Relaxed point defects in Si19Te8 (R3c)

Each is one defect in a periodic cell, named by the atoms that it adds and removes. Nearby atoms may have rearranged, and its site needn't be the most stable one. Unless it was free, the lattice is the bulk crystal's, which may come from another functional.

Ti in place of one Si atom (Si37Te16Ti, charge -1, atomic moments summing to 0.7 μB), loosely relaxed in r2SCAN:
54
Lattice="-7.4274 4.2882 6.1393 -7.4274 -4.2882 -6.1393 0 -8.5764 6.1393" pbc="T T T"
Te -7.386 -4.236 -3.519
Si -6.587 -7.422 -2.171
Si -10.608 -3.529 -2.245
Si -5.048 -1.936 -2.165
Si -8.47 -6.517 -0.994
Si -4.53 -3.95 -1.012
Si -8.916 -2.361 -0.988
Si -7.349 -10.45 -0.471
Si -12.902 -1.242 -0.434
Te -7.377 -4.299 -0.088
Si -2.329 -0.316 -0.057
Si -7.429 -12.75 0.005
Te -5.713 -7.645 1.089
Si -9.359 -7.368 1.069
Ti -2.666 -2.511 1.088
Si -9.137 -1.16 1.085
Te -11.166 -4.186 1.162
Te -5.382 -1.179 1.186
Si -3.936 -4.606 1.26
Si -7.838 -9.183 1.485
Si -11.481 -1.233 1.514
Si -5.559 -5.565 2.572
Si -9.489 -5.508 2.574
Si -7.444 -1.982 2.575
Si -7.497 -4.313 3.003
Si -2.49 -1.456 3.467
Si -7.337 -10.075 3.627
Si -12.308 -1.505 3.695
Si -3.613 -8.594 4.143
Te -11.232 -8.477 4.249
Te -1.937 -5.39 4.239
Si -13.127 -5.346 4.175
Si -5.523 1.172 4.173
Te -7.405 -7.562 4.549
Si -4.865 -6.656 4.539
Te -4.65 -2.649 4.519
Si -10.8 -5.462 4.583
Te -10.196 -2.776 4.56
Si -6.739 -0.872 4.576
Te -9.349 0.994 4.559
Te -7.425 -4.318 5.642
Si -9.907 -5.825 6.734
Si -5.001 -5.657 6.667
Si -7.493 -1.332 6.761
Si -4.275 -3.427 6.945
Si -8.283 -7.521 6.958
Si -9.746 -1.986 7.035
Te -12.02 -7.053 7.646
Te -2.79 -6.803 7.648
Te -7.413 1.127 7.622
Si -6.449 -6.635 8.237
Si -9.85 -4.02 8.249
Si -5.916 -2.26 8.234
Te -7.434 -4.322 9.169

Ti in place of one Si atom (Si37Te16Ti, charge +1, atomic moments summing to 0.8 μB), loosely relaxed in r2SCAN:
54
Lattice="-7.4274 4.2882 6.1393 -7.4274 -4.2882 -6.1393 0 -8.5764 6.1393" pbc="T T T"
Te -7.39 -4.25 -3.533
Si -10.639 -3.541 -2.286
Si -6.526 -7.463 -2.245
Si -5.074 -1.929 -2.139
Si -8.494 -6.851 -1.063
Si -8.945 -2.336 -1.124
Si -5.015 -3.977 -0.921
Si -7.28 -10.415 -0.462
Si -12.894 -1.186 -0.484
Te -7.444 -4.334 -0.104
Si -7.396 -12.734 -0.003
Si -2.245 -0.502 -0.035
Te -5.603 -7.484 1.102
Si -9.307 -7.407 1.109
Si -3.781 -4.367 1.095
Si -9.562 -1.948 1.147
Te -5.857 -0.92 1.133
Te -10.875 -4.152 1.19
Ti -8.38 0.506 1.222
Si -7.677 -9.103 1.484
Si -2.473 -2.379 1.494
Si -11.633 -0.875 1.527
Si -9.318 -5.629 2.709
Si -5.323 -5.331 2.674
Si -7.59 -1.97 2.693
Si -7.397 -4.301 3.052
Si -7.313 -9.899 3.659
Si -2.613 -1.52 3.677
Si -12.375 -1.447 3.675
Te -9.157 0.95 3.972
Si -13.041 -5.374 4.148
Si -3.613 -8.625 4.2
Te -11.18 -8.475 4.221
Si -5.52 1.212 4.189
Te -1.883 -5.255 4.338
Si -4.952 -6.689 4.59
Te -10.225 -2.712 4.56
Te -4.72 -2.7 4.557
Si -7.071 -0.597 4.555
Te -7.461 -7.511 4.662
Si -10.715 -5.429 4.655
Te -7.411 -4.268 5.677
Si -4.97 -5.727 6.745
Si -7.478 -1.404 6.724
Si -9.657 -5.847 6.752
Si -4.22 -3.508 6.969
Si -9.733 -1.946 7.02
Te -11.992 -6.887 7.629
Te -2.757 -6.941 7.614
Te -7.417 1.119 7.571
Si -9.871 -4.009 8.246
Si -6.515 -6.599 8.297
Si -5.933 -2.348 8.258
Te -7.44 -4.255 9.214

Ti in place of one Si atom (Si37Te16Ti, charge +4), loosely relaxed in r2SCAN:
54
Lattice="-7.4274 4.2882 6.1393 -7.4274 -4.2882 -6.1393 0 -8.5764 6.1393" pbc="T T T"
Te -7.426 -4.247 -3.507
Si -10.612 -3.541 -2.254
Si -6.574 -7.442 -2.179
Si -5.087 -1.918 -2.208
Si -9.071 -2.152 -1.156
Si -8.402 -6.555 -0.924
Si -5.022 -3.945 -0.912
Si -7.347 -10.47 -0.475
Si -12.944 -1.284 -0.395
Te -7.429 -4.236 -0.053
Si -7.428 -12.777 0.004
Si -2.294 -0.483 0.015
Ti -9.074 0.374 0.59
Te -5.621 -7.575 1.046
Te -6.215 -0.714 1.028
Si -9.347 -7.413 1.101
Si -3.78 -4.378 1.087
Te -10.923 -4.239 1.173
Si -9.563 -2.131 1.226
Si -7.754 -9.135 1.433
Si -2.483 -2.391 1.506
Si -11.651 -0.929 1.544
Si -5.314 -5.478 2.571
Si -7.665 -2.035 2.732
Si -9.226 -5.783 2.816
Si -7.341 -4.376 2.988
Te -8.817 1.151 3.195
Si -7.353 -9.899 3.599
Si -2.505 -1.458 3.663
Si -12.473 -1.397 3.674
Si -3.576 -8.667 4.176
Si -13.082 -5.344 4.172
Te -1.962 -5.336 4.221
Si -5.461 1.12 4.29
Te -10.999 -8.569 4.483
Te -7.543 -7.471 4.497
Si -4.373 -6.466 4.522
Te -10.233 -2.613 4.546
Si -10.735 -5.181 4.581
Te -4.659 -2.703 4.566
Si -6.635 -0.952 4.615
Te -7.411 -4.322 5.661
Si -9.656 -5.703 6.59
Si -5.221 -5.676 6.613
Si -7.469 -1.355 6.771
Si -4.269 -3.503 7.013
Si -9.718 -1.954 7.035
Te -2.89 -6.959 7.612
Te -11.988 -6.928 7.568
Te -7.419 1.131 7.589
Si -9.771 -4.034 8.265
Si -5.935 -2.293 8.283
Si -6.416 -6.827 8.384
Te -7.35 -4.266 9.212

Ti in place of one Si atom (Si37Te16Ti, charge +3, atomic moments summing to 0.7 μB), loosely relaxed in r2SCAN:
54
Lattice="-7.4274 4.2882 6.1393 -7.4274 -4.2882 -6.1393 0 -8.5764 6.1393" pbc="T T T"
Te -7.423 -4.245 -3.503
Si -10.665 -3.538 -2.294
Si -6.566 -7.457 -2.18
Si -5.106 -1.934 -2.217
Si -9.206 -2.03 -1.209
Si -8.393 -6.543 -0.93
Si -5.026 -3.961 -0.923
Si -7.328 -10.477 -0.466
Si -12.939 -1.299 -0.434
Te -7.439 -4.226 -0.07
Si -7.405 -12.781 0.021
Si -2.274 -0.495 -0.008
Ti -8.77 0.492 0.866
Te -5.605 -7.568 1.032
Si -9.333 -7.42 1.09
Si -3.775 -4.371 1.072
Te -6.152 -0.784 1.1
Te -10.9 -4.245 1.179
Si -9.595 -2.093 1.176
Si -7.729 -9.131 1.44
Si -2.471 -2.39 1.502
Si -11.654 -0.928 1.533
Si -5.305 -5.461 2.565
Si -7.704 -2.056 2.72
Si -9.228 -5.792 2.809
Si -7.347 -4.386 2.954
Si -7.371 -9.878 3.623
Te -8.926 1.001 3.581
Si -2.526 -1.459 3.667
Si -12.472 -1.411 3.659
Si -3.587 -8.68 4.168
Si -13.068 -5.368 4.167
Te -1.95 -5.354 4.227
Si -5.545 1.144 4.169
Te -11.021 -8.564 4.429
Te -7.475 -7.461 4.533
Si -4.402 -6.482 4.511
Te -10.237 -2.632 4.534
Si -10.707 -5.225 4.611
Te -4.67 -2.689 4.557
Si -6.718 -0.905 4.57
Te -7.388 -4.288 5.63
Si -9.553 -5.684 6.611
Si -5.154 -5.696 6.615
Si -7.466 -1.364 6.751
Si -4.254 -3.512 6.99
Si -9.716 -1.946 7.014
Te -2.874 -6.956 7.593
Te -11.954 -6.93 7.574
Te -7.412 1.123 7.585
Si -6.591 -6.759 8.267
Si -9.799 -4.01 8.253
Si -5.944 -2.329 8.269
Te -7.393 -4.299 9.206

V in place of one Te atom (Si38Te15V, charge -1, atomic moments summing to 1.8 μB), loosely relaxed in r2SCAN:
54
Lattice="-7.4274 4.2882 6.1393 -7.4274 -4.2882 -6.1393 0 -8.5764 6.1393" pbc="T T T"
Te -7.44 -4.324 -3.515
Si -6.601 -7.47 -2.284
Si -10.528 -3.417 -2.173
Si -5.191 -2.009 -2.048
Si -8.39 -6.521 -1.052
Si -5.468 -4.07 -0.755
Si -8.716 -2.588 -0.834
Si -12.834 -1.195 -0.469
Si -2.002 -1.166 -0.515
Si -7.35 -10.552 -0.437
Si -14.84 -0.028 0.018
V -7.818 -4.717 0.471
Si -9.265 -7.384 1.011
Te -5.962 -7.064 1.041
Si -3.859 -4.354 1.012
Si -9.166 -1.12 1.017
Te -10.687 -4.223 1.085
Te -5.496 -1.004 1.179
Si -8.152 -9.437 1.543
Si -2.657 -2.354 1.45
Si -11.497 -1.047 1.541
Si -7.512 -1.876 2.573
Si -9.228 -5.677 2.729
Si -5.236 -5.238 2.71
Si -7.324 -4.225 3.156
Si -2.559 -1.412 3.618
Si -7.423 -9.926 3.749
Si -12.441 -1.431 3.703
Te -1.882 -5.465 4.129
Si -13.159 -5.384 4.139
Te -9.097 1.025 4.125
Si -5.467 1.222 4.143
Si -3.614 -8.742 4.16
Te -11.298 -8.391 4.165
Te -7.368 -7.454 4.495
Te -10.269 -2.744 4.502
Te -4.673 -2.619 4.542
Si -6.93 -0.631 4.538
Si -4.288 -6.476 4.552
Si -10.816 -5.48 4.569
Te -7.41 -4.236 5.694
Si -9.974 -5.83 6.742
Si -4.829 -5.64 6.699
Si -7.529 -1.409 6.685
Si -8.293 -7.485 6.888
Si -9.813 -1.959 6.948
Si -4.216 -3.36 6.97
Te -2.733 -6.94 7.642
Te -7.493 1.068 7.576
Te -12.108 -6.988 7.672
Si -6.353 -6.769 8.105
Si -9.831 -4.012 8.239
Si -5.978 -2.324 8.217
Te -7.395 -4.371 9.088

V in place of one Te atom (Si38Te15V, charge +1, atomic moments summing to 2.9 μB), loosely relaxed in r2SCAN:
54
Lattice="-7.4274 4.2882 6.1393 -7.4274 -4.2882 -6.1393 0 -8.5764 6.1393" pbc="T T T"
Si -7.403 -4.483 -5.532
V -7.467 -5.607 -2.891
Si -10.631 -3.447 -2.26
Si -5.14 -1.822 -2.2
Si -6.329 -7.504 -1.53
Si -8.723 -7.246 -1.245
Si -8.93 -2.209 -1.087
Si -4.989 -3.91 -1.049
Si -1.965 -1.046 -0.454
Te -7.465 -4.271 -0.413
Si -12.933 -1.261 -0.408
Si -6.871 -10.773 -0.057
Te -5.737 -7.437 1.014
Si -3.854 -4.323 1.033
Si -9.158 -1.087 1.018
Si -9.324 -7.378 1.052
Te -11.139 -4.234 1.09
Te -5.501 -1.034 1.076
Si -3.026 -2.151 1.361
Si -11.441 -1.608 1.435
Si -7.818 -9.193 1.459
Si -9.377 -5.484 2.549
Si -7.501 -1.844 2.538
Si -5.238 -4.862 2.874
Si -7.473 -4.149 3.066
Si -12.29 -1.496 3.647
Si -2.659 -1.461 3.574
Si -7.364 -9.689 3.698
Si -3.534 -8.609 4.132
Te -9.238 1.124 4.063
Si -5.554 1.27 4.112
Te -11.234 -8.46 4.217
Si -13.11 -5.464 4.209
Te -1.859 -5.408 4.188
Te -7.344 -7.316 4.533
Si -4.457 -6.419 4.526
Si -10.777 -5.549 4.506
Te -10.207 -2.75 4.534
Si -7.145 -0.479 4.469
Te -4.735 -2.707 4.56
Te -7.456 -4.171 5.636
Si -10.014 -5.793 6.703
Si -7.523 -1.34 6.651
Si -4.724 -5.775 6.781
Si -8.327 -7.424 6.934
Si -9.775 -1.892 7.006
Si -4.239 -3.509 7.074
Te -7.534 1.13 7.453
Te -2.603 -6.983 7.632
Te -12.123 -7.054 7.656
Si -6.454 -6.552 8.159
Si -9.859 -3.977 8.181
Si -5.962 -2.245 8.182
Te -7.431 -4.278 9.125

V in place of one Te atom (Si38Te15V, charge +3, atomic moments summing to 2.9 μB), relaxed in r2SCAN:
54
Lattice="-7.4274 4.2882 6.1393 -7.4274 -4.2882 -6.1393 0 -8.5764 6.1393" pbc="T T T"
V -7.379 -5.704 -2.565
Si -5.151 -1.903 -2.259
Si -10.583 -3.515 -2.16
Si -6.111 -7.476 -1.341
Si -8.588 -7.3 -1.095
Si -4.974 -3.872 -0.951
Si -8.939 -2.218 -0.99
Si -2.115 -1.116 -0.567
Si -7.257 -10.561 -0.458
Si -13.024 -1.391 -0.339
Te -7.432 -4.251 -0.229
Si -9.304 -7.469 1.121
Si -3.786 -4.291 1.083
Si -9.189 -1.067 1.094
Te -5.549 -7.483 1.169
Te -11.135 -4.254 1.181
Te -5.495 -1.039 1.157
Si -2.993 -2.109 1.419
Si -8.184 -9.544 1.525
Si -11.555 -1.004 1.522
Si -9.39 -5.576 2.585
Si -7.538 -1.882 2.62
Si -5.284 -5.089 2.743
Si -7.472 -4.222 3.05
Si -7.382 -9.797 3.718
Si -2.579 -1.516 3.673
Si -12.185 -1.422 3.759
Si -3.658 -8.635 4.088
Te -9.267 1.049 4.057
Si -5.503 1.201 4.139
Te -11.149 -8.581 4.206
Si -12.999 -5.401 4.215
Te -1.822 -5.357 4.208
Si -10.754 -6.001 4.515
Te -4.686 -2.751 4.54
Te -10.123 -2.698 4.534
Si -7.129 -0.491 4.504
Te -7.392 -7.398 4.562
Si -4.842 -6.61 4.574
Te -7.437 -4.195 5.651
Si -9.871 -5.732 6.658
Si -7.444 -1.138 6.735
Si -4.818 -5.717 6.771
Si -4.206 -3.464 7.001
Si -9.696 -1.824 6.959
Si -8.298 -7.435 7.071
Te -7.453 1.396 7.457
Te -12.164 -7.016 7.583
Te -2.683 -7.072 7.65
Si -5.571 -1.762 8.026
Si -10.082 -3.89 8.114
Si -6.429 -6.538 8.252
Te -7.443 -4.189 8.945
Si -7.473 -4.314 11.519

V in place of one Te atom (Si38Te15V, atomic moments summing to 3.5 μB), loosely relaxed in r2SCAN:
54
Lattice="-7.4274 4.2882 6.1393 -7.4274 -4.2882 -6.1393 0 -8.5764 6.1393" pbc="T T T"
Si -7.407 -4.304 -5.757
V -7.59 -4.162 -3.152
Si -10.667 -3.474 -2.257
Si -6.581 -7.498 -2.223
Si -5.136 -1.978 -2.164
Si -9.285 -1.874 -1.185
Si -8.382 -6.557 -0.986
Si -4.955 -4.036 -0.976
Si -7.332 -10.608 -0.422
Si -12.928 -1.267 -0.415
Si -1.983 -1.101 -0.419
Te -7.428 -4.256 -0.236
Te -5.631 -7.56 1.091
Si -9.297 -7.361 1.09
Si -3.821 -4.41 1.11
Si -9.159 -1.109 1.098
Te -11.114 -4.195 1.162
Te -5.444 -1.115 1.159
Si -7.77 -9.167 1.45
Si -2.878 -2.254 1.495
Si -11.483 -1.396 1.505
Si -9.404 -5.512 2.613
Si -5.355 -5.429 2.619
Si -7.458 -1.966 2.556
Si -7.406 -4.297 3.069
Si -7.406 -9.96 3.627
Si -12.369 -1.541 3.668
Si -2.584 -1.426 3.688
Si -5.581 1.209 4.132
Si -3.558 -8.732 4.178
Te -1.91 -5.462 4.213
Si -13.13 -5.431 4.169
Te -9.181 1.026 4.181
Te -11.143 -8.557 4.288
Te -7.332 -7.486 4.537
Si -4.402 -6.529 4.536
Te -4.681 -2.723 4.537
Si -7.044 -0.62 4.514
Si -10.773 -5.383 4.584
Te -10.205 -2.764 4.561
Te -7.388 -4.287 5.638
Si -10.004 -5.861 6.75
Si -4.799 -5.729 6.722
Si -7.483 -1.355 6.713
Si -8.29 -7.476 6.923
Si -4.198 -3.467 6.942
Si -9.727 -1.971 7.049
Te -12.138 -7.099 7.649
Te -2.662 -7.01 7.631
Te -7.513 1.12 7.644
Si -6.438 -6.594 8.169
Si -9.864 -4.049 8.232
Si -5.877 -2.271 8.177
Te -7.395 -4.321 9.1

V in place of one Te atom (Si38Te15V, charge +2, atomic moments summing to 3.3 μB), relaxed in r2SCAN:
54
Lattice="-7.4274 4.2882 6.1393 -7.4274 -4.2882 -6.1393 0 -8.5764 6.1393" pbc="T T T"
V -7.496 -5.67 -2.602
Si -10.586 -3.515 -2.225
Si -5.203 -1.809 -2.233
Si -6.303 -7.466 -1.342
Si -8.715 -7.287 -1.119
Si -4.949 -3.855 -1.027
Si -8.916 -2.279 -1.012
Si -12.884 -1.277 -0.576
Si -2.088 -1.024 -0.529
Te -7.406 -4.238 -0.237
Si -6.822 -10.639 -0.097
Si -9.244 -1.073 1.02
Te -5.681 -7.459 1.14
Si -9.355 -7.415 1.138
Te -11.16 -4.226 1.112
Si -3.8 -4.233 1.051
Te -5.576 -0.983 1.161
Si -2.442 -2.316 1.421
Si -11.531 -1.549 1.427
Si -8.048 -9.392 1.527
Si -9.357 -5.485 2.592
Si -7.598 -1.8 2.565
Si -5.189 -4.741 2.917
Si -7.459 -4.112 3.051
Si -2.642 -1.512 3.621
Si -7.426 -9.708 3.748
Si -12.346 -1.448 3.675
Si -3.654 -8.578 4.115
Te -11.173 -8.457 4.121
Te -9.28 1.11 4.075
Si -5.516 1.182 4.074
Si -13.078 -5.35 4.22
Te -1.846 -5.394 4.185
Te -7.39 -7.303 4.509
Si -4.382 -6.32 4.52
Si -10.764 -5.492 4.528
Te -10.24 -2.717 4.529
Si -7.168 -0.482 4.505
Te -4.706 -2.707 4.643
Te -7.46 -4.142 5.653
Si -10.049 -5.774 6.732
Si -7.548 -1.383 6.654
Si -4.729 -5.802 6.785
Si -8.383 -7.437 6.901
Si -9.827 -1.863 6.994
Si -4.254 -3.577 7.346
Te -7.418 1.236 7.503
Te -12.202 -7.08 7.642
Te -2.577 -7.066 7.633
Si -6.282 -7.078 7.985
Si -9.982 -3.926 8.186
Si -5.972 -2.152 8.233
Te -7.45 -4.298 8.977
Si -7.417 -4.27 11.583

V in place of one Te atom (Si38Te15V, charge -2, atomic moments summing to 2.5 μB), relaxed in r2SCAN:
54
Lattice="-7.4274 4.2882 6.1393 -7.4274 -4.2882 -6.1393 0 -8.5764 6.1393" pbc="T T T"
Si -7.428 -4.316 -6.104
Te -7.429 -4.311 -3.498
Si -6.63 -7.449 -2.176
Si -10.545 -3.421 -2.174
Si -5.148 -2.005 -2.143
Si -8.322 -6.365 -0.886
Si -8.763 -2.48 -0.889
Si -5.292 -4.043 -0.844
Si -12.852 -1.195 -0.476
Si -2.019 -1.174 -0.472
Si -7.387 -10.555 -0.449
V -7.539 -4.321 0.327
Si -9.321 -7.379 1.039
Si -3.836 -4.371 1.035
Si -9.173 -1.108 1.033
Te -5.783 -7.38 1.08
Te -10.904 -4.155 1.087
Te -5.507 -1.063 1.219
Si -8.111 -9.384 1.527
Si -2.625 -2.373 1.524
Si -11.502 -1.099 1.523
Si -9.369 -5.58 2.612
Si -5.312 -5.354 2.615
Si -7.541 -1.909 2.596
Si -7.405 -4.286 3.052
Si -7.391 -9.906 3.722
Si -12.413 -1.47 3.69
Si -2.53 -1.415 3.705
Si -3.598 -8.748 4.164
Te -11.304 -8.388 4.155
Te -1.942 -5.489 4.161
Si -13.179 -5.375 4.161
Te -9.066 1.037 4.16
Si -5.479 1.212 4.151
Te -7.349 -7.464 4.51
Si -4.407 -6.526 4.541
Te -10.254 -2.752 4.504
Te -4.683 -2.636 4.536
Si -10.832 -5.513 4.551
Si -6.887 -0.684 4.559
Te -7.42 -4.277 5.654
Si -9.932 -5.818 6.705
Si -4.86 -5.671 6.699
Si -7.52 -1.402 6.713
Si -8.276 -7.491 6.903
Si -4.245 -3.404 6.954
Si -9.792 -1.971 6.958
Te -12.085 -7.001 7.627
Te -2.74 -6.929 7.646
Te -7.476 1.058 7.636
Si -6.384 -6.729 8.148
Si -9.867 -4.019 8.222
Si -5.959 -2.313 8.225
Te -7.419 -4.351 9.089

Mn in place of one Te atom (MnSi38Te15, charge +1, atomic moments summing to 3.8 μB), loosely relaxed in r2SCAN:
54
Lattice="-7.4274 4.2882 6.1393 -7.4274 -4.2882 -6.1393 0 -8.5764 6.1393" pbc="T T T"
Si -7.386 -4.459 -5.632
Mn -7.441 -5.257 -3.088
Si -10.605 -3.439 -2.233
Si -5.15 -1.793 -2.178
Si -6.388 -7.449 -1.557
Si -8.71 -7.207 -1.194
Si -4.954 -3.898 -1.066
Si -8.934 -2.203 -1.046
Si -1.961 -1.081 -0.46
Te -7.442 -4.269 -0.4
Si -12.889 -1.26 -0.409
Si -6.838 -10.739 -0.018
Si -3.843 -4.333 1.018
Te -5.717 -7.476 1.059
Si -9.353 -7.385 1.081
Te -11.119 -4.244 1.083
Si -9.153 -1.097 1.059
Te -5.467 -1.031 1.086
Si -2.949 -2.192 1.41
Si -8.079 -9.378 1.514
Si -11.436 -1.656 1.45
Si -7.455 -1.879 2.531
Si -9.376 -5.499 2.582
Si -5.369 -5.266 2.555
Si -7.432 -4.201 3.03
Si -12.381 -1.475 3.618
Si -2.614 -1.459 3.618
Si -7.392 -9.69 3.729
Te -9.183 1.102 4.109
Si -5.536 1.263 4.114
Si -3.522 -8.596 4.155
Si -13.113 -5.429 4.234
Te -1.874 -5.384 4.187
Te -11.241 -8.448 4.273
Te -7.397 -7.32 4.536
Si -4.366 -6.357 4.473
Si -10.777 -5.459 4.536
Te -10.217 -2.742 4.524
Si -7.027 -0.561 4.495
Te -4.746 -2.679 4.55
Te -7.428 -4.186 5.61
Si -10.016 -5.78 6.721
Si -4.8 -5.687 6.709
Si -7.511 -1.336 6.671
Si -8.336 -7.427 6.94
Si -4.27 -3.426 7.003
Si -9.768 -1.906 6.968
Te -2.661 -6.957 7.623
Te -7.526 1.087 7.629
Te -12.132 -7.029 7.68
Si -6.444 -6.559 8.151
Si -9.849 -3.965 8.194
Si -5.97 -2.25 8.219
Te -7.422 -4.286 9.132

Mn in place of one Te atom (MnSi38Te15, charge -1, atomic moments summing to 3.8 μB), loosely relaxed in r2SCAN:
54
Lattice="-7.4274 4.2882 6.1393 -7.4274 -4.2882 -6.1393 0 -8.5764 6.1393" pbc="T T T"
Te -7.42 -4.31 -3.521
Si -6.643 -7.433 -2.171
Si -5.128 -1.949 -2.194
Si -10.54 -3.46 -2.124
Si -8.426 -6.467 -0.908
Si -5.137 -3.946 -0.889
Si -8.702 -2.56 -0.861
Si -12.844 -1.178 -0.504
Si -2.008 -1.155 -0.486
Si -7.378 -10.533 -0.431
Mn -7.332 -4.521 0.114
Te -5.861 -7.198 1.029
Si -9.158 -1.147 1.045
Si -9.369 -7.38 1.073
Si -3.811 -4.333 1.062
Te -11.084 -4.147 1.147
Te -5.516 -1.017 1.236
Si -8.2 -9.425 1.548
Si -2.552 -2.369 1.512
Si -11.503 -1.159 1.504
Si -9.43 -5.508 2.568
Si -7.536 -1.887 2.629
Si -5.312 -5.268 2.653
Si -7.437 -4.237 3.088
Si -7.386 -9.918 3.724
Si -12.431 -1.44 3.684
Si -2.585 -1.45 3.695
Si -3.58 -8.709 4.154
Te -11.268 -8.404 4.157
Te -1.935 -5.468 4.178
Si -13.18 -5.356 4.18
Te -9.073 1.034 4.171
Si -5.477 1.21 4.163
Te -7.349 -7.48 4.502
Si -4.376 -6.489 4.535
Te -10.278 -2.73 4.538
Si -10.829 -5.469 4.557
Te -4.708 -2.656 4.572
Si -6.904 -0.657 4.584
Te -7.44 -4.286 5.662
Si -9.938 -5.82 6.713
Si -4.858 -5.703 6.71
Si -7.532 -1.395 6.724
Si -8.296 -7.511 6.872
Si -4.286 -3.429 7.005
Si -9.797 -1.961 6.988
Te -12.067 -7.018 7.618
Te -7.472 1.074 7.632
Te -2.743 -6.969 7.674
Si -6.323 -6.926 8.084
Si -9.812 -4.022 8.239
Si -5.98 -2.294 8.246
Te -7.386 -4.388 9.073
Si -7.416 -4.296 12.265

Mn in place of one Te atom (MnSi38Te15, charge -3, atomic moments summing to 3.5 μB), relaxed in r2SCAN:
54
Lattice="-7.4274 4.2882 6.1393 -7.4274 -4.2882 -6.1393 0 -8.5764 6.1393" pbc="T T T"
Te -7.478 -4.327 -3.493
Si -6.568 -7.473 -2.272
Si -10.552 -3.414 -2.158
Si -5.188 -1.999 -2.126
Si -8.299 -6.487 -0.945
Si -8.833 -2.302 -0.928
Si -5.404 -4.044 -0.814
Si -2.068 -1.151 -0.496
Si -7.372 -10.57 -0.422
Si -12.866 -1.229 -0.389
Mn -7.793 -4.289 0.006
Si -0.023 -0.04 0.009
Si -9.298 -7.436 1.024
Si -3.85 -4.354 1.015
Te -10.521 -4.208 0.971
Si -9.15 -1.04 1.089
Te -5.508 -7.526 1.176
Te -5.505 -1.057 1.182
Si -8.223 -9.494 1.532
Si -3.047 -2.166 1.46
Si -11.5 -0.933 1.577
Si -7.361 -4.355 2.423
Si -5.265 -5.337 2.636
Si -7.564 -2.004 2.646
Si -9.215 -5.745 2.692
Si -2.437 -1.379 3.635
Si -7.403 -9.839 3.706
Si -12.359 -1.466 3.729
Si -3.666 -8.713 4.178
Te -11.249 -8.411 4.218
Te -1.962 -5.504 4.215
Si -13.14 -5.387 4.19
Te -9.07 1.075 4.187
Si -5.48 1.197 4.213
Si -10.806 -5.727 4.536
Te -10.17 -2.706 4.462
Te -7.377 -7.399 4.553
Si -4.486 -6.502 4.601
Te -4.644 -2.653 4.553
Si -6.72 -0.842 4.597
Te -7.444 -4.29 5.71
Si -9.717 -5.595 6.622
Si -5.008 -5.59 6.732
Si -7.461 -1.404 6.767
Si -9.746 -1.883 6.903
Si -8.268 -7.414 7.032
Si -4.24 -3.387 7.003
Te -12.057 -6.943 7.648
Te -2.822 -6.919 7.648
Te -7.421 1.059 7.593
Si -10.393 -3.871 8.071
Si -6.452 -6.525 8.324
Si -5.998 -2.39 8.315
Te -7.546 -4.307 9.165

Mn in place of one Te atom (MnSi38Te15, charge -2, atomic moments summing to 3.1 μB), loosely relaxed in r2SCAN:
54
Lattice="-7.4274 4.2882 6.1393 -7.4274 -4.2882 -6.1393 0 -8.5764 6.1393" pbc="T T T"
Te -7.474 -4.321 -3.501
Si -6.554 -7.458 -2.26
Si -10.545 -3.411 -2.144
Si -5.188 -1.996 -2.132
Si -8.287 -6.516 -0.888
Si -8.861 -2.256 -0.913
Si -5.396 -4.021 -0.821
Si -2.069 -1.17 -0.511
Si -7.371 -10.563 -0.43
Si -12.877 -1.238 -0.383
Mn -7.814 -4.262 0.026
Si -9.31 -7.46 1.044
Si -3.852 -4.344 1.007
Te -10.553 -4.222 0.989
Si -9.173 -1.022 1.102
Te -5.52 -7.521 1.16
Te -5.478 -1.077 1.197
Si -8.237 -9.516 1.541
Si -2.993 -2.183 1.477
Si -11.523 -0.924 1.585
Si -5.264 -5.348 2.62
Si -7.393 -4.359 2.56
Si -7.564 -1.967 2.639
Si -9.262 -5.761 2.695
Si -7.405 -9.843 3.713
Si -12.35 -1.449 3.743
Si -2.391 -1.36 3.655
Si -3.658 -8.72 4.16
Te -11.248 -8.438 4.21
Te -1.945 -5.479 4.2
Si -13.143 -5.382 4.178
Te -9.063 1.051 4.177
Si -5.481 1.192 4.203
Si -10.826 -5.778 4.545
Te -10.177 -2.715 4.452
Te -7.365 -7.411 4.563
Si -4.446 -6.495 4.584
Te -4.621 -2.643 4.554
Si -6.702 -0.848 4.602
Te -7.443 -4.276 5.647
Si -7.459 4.249 6.102
Si -9.713 -5.593 6.609
Si -4.978 -5.606 6.722
Si -7.468 -1.382 6.766
Si -9.753 -1.875 6.889
Si -8.269 -7.407 7.032
Si -4.247 -3.392 6.992
Te -12.063 -6.935 7.642
Te -2.822 -6.94 7.648
Te -7.427 1.078 7.601
Si -10.421 -3.866 8.042
Si -6.441 -6.528 8.312
Si -6 -2.388 8.299
Te -7.54 -4.312 9.143
